Relaxed crystal structures

Ir4CdB3 (Pmmm), relaxed in r2SCAN:
{"group": "Pmmm", "cell": {"a": 2.817, "b": 2.847, "c": 24.179}, "sites": [["Ir", "2q", 0, 0, 0.3046], ["Ir", "2r", 0, 0.5, 0.4092], ["Ir", "2s", 0.5, 0, 0.1988], ["Ir", "2t", 0.5, 0.5, 0.0917], ["Cd", "1a", 0, 0, 0], ["Cd", "1d", 0.5, 0, 0.5], ["B", "2q", 0, 0, 0.1265], ["B", "2r", 0, 0.5, 0.2402], ["B", "2s", 0.5, 0, 0.3719]]}

BaIrB (Cmce), relaxed in r2SCAN:
{"group": "Cmce", "cell": {"a": 5.494, "b": 11.585, "c": 8.257}, "sites": [["Ba", "8f", 0, 0.3578, 0.0911], ["Ir", "8e", 0.25, 0.1027, 0.25], ["B", "8f", 0, 0.0376, 0.0869]]}

BaIrB (Cmce), relaxed in r2SCAN:
{"group": "Cmce", "cell": {"a": 10.475, "b": 7.705, "c": 6.161}, "sites": [["Ba", "8d", 0.3144, 0, 0], ["Ir", "8f", 0, 0.2129, 0.8136], ["B", "8f", 0, 0.0687, 0.1088]]}

BaIrB (Cmce), relaxed in r2SCAN:
{"group": "Cmce", "cell": {"a": 10.242, "b": 7.123, "c": 7.093}, "sites": [["Ba", "8d", 0.3136, 0, 0], ["Ir", "8f", 0, 0.1378, 0.8623], ["B", "8f", 0, 0.1548, 0.1557]]}

Ba2IrB (Cmce), relaxed in r2SCAN:
{"group": "Cmce", "cell": {"a": 18.463, "b": 7.209, "c": 7.195}, "sites": [["Ba", "8d", 0.4021, 0, 0], ["Ba", "8d", 0.1644, 0, 0], ["Ir", "8f", 0, 0.1371, 0.8639], ["B", "8f", 0, 0.157, 0.1584]]}

Ba3Ir2B2 (I4/mcm), relaxed in r2SCAN:
{"group": "I4/mcm", "cell": {"a": 7.077, "c": 15.064}, "sites": [["Ba", "8f", 0, 0, 0.1203], ["Ba", "4b", 0, 0.5, 0.25], ["Ir", "8h", 0.1375, 0.6375, 0], ["B", "8h", 0.3453, 0.8453, 0]]}

SrIrB (Cmce), relaxed in r2SCAN:
{"group": "Cmce", "cell": {"a": 9.497, "b": 7.078, "c": 7.042}, "sites": [["Sr", "8d", 0.3114, 0, 0], ["Ir", "8f", 0, 0.1384, 0.8632], ["B", "8f", 0, 0.1547, 0.1575]]}

Sr2IrB (Cmce), relaxed in r2SCAN:
{"group": "Cmce", "cell": {"a": 17.424, "b": 7.152, "c": 7.135}, "sites": [["Sr", "8d", 0.404, 0, 0], ["Sr", "8d", 0.1646, 0, 0], ["Ir", "8f", 0, 0.1368, 0.8641], ["B", "8f", 0, 0.1574, 0.1588]]}

AcIrB (Cmce), relaxed in r2SCAN:
{"group": "Cmce", "cell": {"a": 9.577, "b": 7.184, "c": 7.144}, "sites": [["Ac", "8d", 0.3195, 0, 0], ["Ir", "8f", 0, 0.1347, 0.8618], ["B", "8f", 0, 0.1612, 0.1582]]}

AcIrB (Cmce), relaxed in PBE:
{"group": "Cmce", "cell": {"a": 9.53, "b": 7.2, "c": 7.185}, "sites": [["Ac", "8d", 0.3186, 0, 0], ["Ir", "8f", 0, 0.1354, 0.8613], ["B", "8f", 0, 0.161, 0.1576]]}

Ba4Ir4B3 (Cm), relaxed in r2SCAN:
{"group": "Cm", "cell": {"a": 6.726, "b": 10.627, "c": 6.715, "beta": 96.75}, "sites": [["Ba", "4b", 0, 0.3125, 0], ["Ba", "4b", 0.4665, 0.317, 0.5078], ["Ir", "2a", 0.1478, 0, 0.8908], ["Ir", "2a", 0.864, 0, 0.1646], ["Ir", "2a", 0.2906, 0, 0.3103], ["Ir", "2a", 0.5993, 0, 0.6265], ["B", "2a", 0.8404, 0, 0.8538], ["B", "2a", 0.2949, 0, 0.6336], ["B", "2a", 0.6104, 0, 0.3232]]}

RaIrB (Cmce), relaxed in r2SCAN:
{"group": "Cmce", "cell": {"a": 10.694, "b": 7.16, "c": 7.134}, "sites": [["Ra", "8d", 0.3164, 0, 0], ["Ir", "8f", 0, 0.1374, 0.8625], ["B", "8f", 0, 0.1542, 0.1547]]}

LaIrB (P21/c), relaxed in PBE:
{"group": "P2_1/c", "cell": {"a": 5.537, "b": 6.921, "c": 7.116, "beta": 121.63}, "sites": [["La", "4e", 0.1531, 0.0623, 0.3267], ["Ir", "4e", 0.4303, 0.633, 0.6068], ["B", "4e", 0.4323, 0.6569, 0.3091]]}

Ba2IrB (P21/c), relaxed in PBE:
{"group": "P2_1/c", "cell": {"a": 9.998, "b": 7.192, "c": 7.166, "beta": 108.75}, "sites": [["Ba", "4e", 0.3122, 0.0478, 0.3952], ["Ba", "4e", 0.165, 0.5541, 0.3178], ["Ir", "4e", 0.4776, 0.6347, 0.6256], ["B", "4e", 0.4775, 0.6545, 0.3294]]}

CaIrB (Cmce), relaxed in PBE:
{"group": "Cmce", "cell": {"a": 8.919, "b": 7.194, "c": 6.802}, "sites": [["Ca", "8d", 0.1907, 0, 0], ["Ir", "8f", 0, 0.1458, 0.3678], ["B", "8f", 0, 0.1397, 0.672]]}

ThIrB (P21/c), relaxed in PBE:
{"group": "P2_1/c", "cell": {"a": 5.273, "b": 7.115, "c": 7.223, "beta": 125.4}, "sites": [["Th", "4e", 0.141, 0.0191, 0.3184], ["Ir", "4e", 0.4558, 0.6335, 0.6161], ["B", "4e", 0.4653, 0.6648, 0.3228]]}
